Relaxed structures: MoS2 on SnS

In the stack, the two sheets are strained by up to about 3% to share a cell.

The stack (Mo18S54Sn18), relaxed in r2SCAN+rVV10:
90
Lattice="9.5394 0 0 2.9011 16.3685 0 0 0 23.375" pbc="T T F"
Sn 3.005 0.817 7.014
Sn 8.615 2.644 7.036
Sn 4.703 4.456 7.012
Sn 10.322 6.277 7.026
Sn 6.412 8.1 7.022
Sn 2.493 9.921 7.012
Sn 8.118 11.739 7.031
Sn 4.201 13.563 7.016
Sn 9.818 15.375 7.032
S 9.34 0.093 7.415
S 5.428 1.9 7.386
S 1.507 3.717 7.402
S 7.127 5.54 7.396
S 3.216 7.358 7.355
S 8.842 9.181 7.413
S 4.924 11.006 7.376
S 10.549 12.816 7.405
S 6.632 14.63 7.406
S 2.629 0.975 9.56
S 8.227 2.819 9.586
S 4.32 4.618 9.555
S 9.954 6.435 9.576
S 6.025 8.285 9.565
S 2.124 10.08 9.559
S 7.756 11.908 9.576
S 3.836 13.733 9.563
S 9.443 15.541 9.58
Sn 5.787 1.735 9.935
Sn 1.89 3.528 9.94
Sn 7.5 5.386 9.941
Sn 3.588 7.187 9.894
Sn 5.309 10.856 9.919
Sn 10.945 12.646 9.942
Sn 9.23 9.001 9.952
Sn 7.006 14.467 9.953
Sn 3.097 16.286 9.956
S 3.462 1.997 13.24
S 9.818 1.993 13.246
S 3.267 12.893 13.247
S 6.447 12.895 13.25
S 4.811 15.63 13.238
S 11.171 15.626 13.248
S 6.652 1.992 13.265
S 1.826 4.732 13.264
S 5.005 4.722 13.251
S 8.192 4.714 13.268
S 3.364 7.449 13.287
S 6.543 7.443 13.256
S 9.727 7.447 13.26
S 4.905 10.158 13.274
S 8.078 10.176 13.254
S 11.263 10.173 13.257
S 9.618 12.906 13.256
S 7.999 15.635 13.251
Mo 0.314 0.167 14.806
Mo 3.492 0.172 14.801
Mo 6.675 0.167 14.817
Mo 1.861 2.899 14.81
Mo 5.041 2.897 14.809
Mo 8.225 2.894 14.827
Mo 3.404 5.625 14.828
Mo 6.586 5.622 14.818
Mo 9.764 5.627 14.828
Mo 4.946 8.348 14.837
Mo 1.761 8.356 14.829
Mo 8.122 8.354 14.815
Mo 3.304 11.078 14.819
Mo 6.482 11.08 14.822
Mo 9.659 11.084 14.814
Mo 4.848 13.808 14.804
Mo 8.023 13.812 14.814
Mo 11.206 13.806 14.81
S 3.46 1.989 16.365
S 6.637 1.988 16.378
S 9.827 1.984 16.374
S 1.825 4.714 16.382
S 5.007 4.712 16.376
S 8.184 4.717 16.384
S 3.361 7.445 16.394
S 6.552 7.441 16.382
S 9.72 7.451 16.382
S 4.906 10.176 16.387
S 8.085 10.174 16.376
S 11.261 10.182 16.38
S 3.27 12.906 16.369
S 6.444 12.906 16.373
S 9.625 12.905 16.373
S 4.816 15.631 16.362
S 7.989 15.635 16.371
S 11.178 15.627 16.371
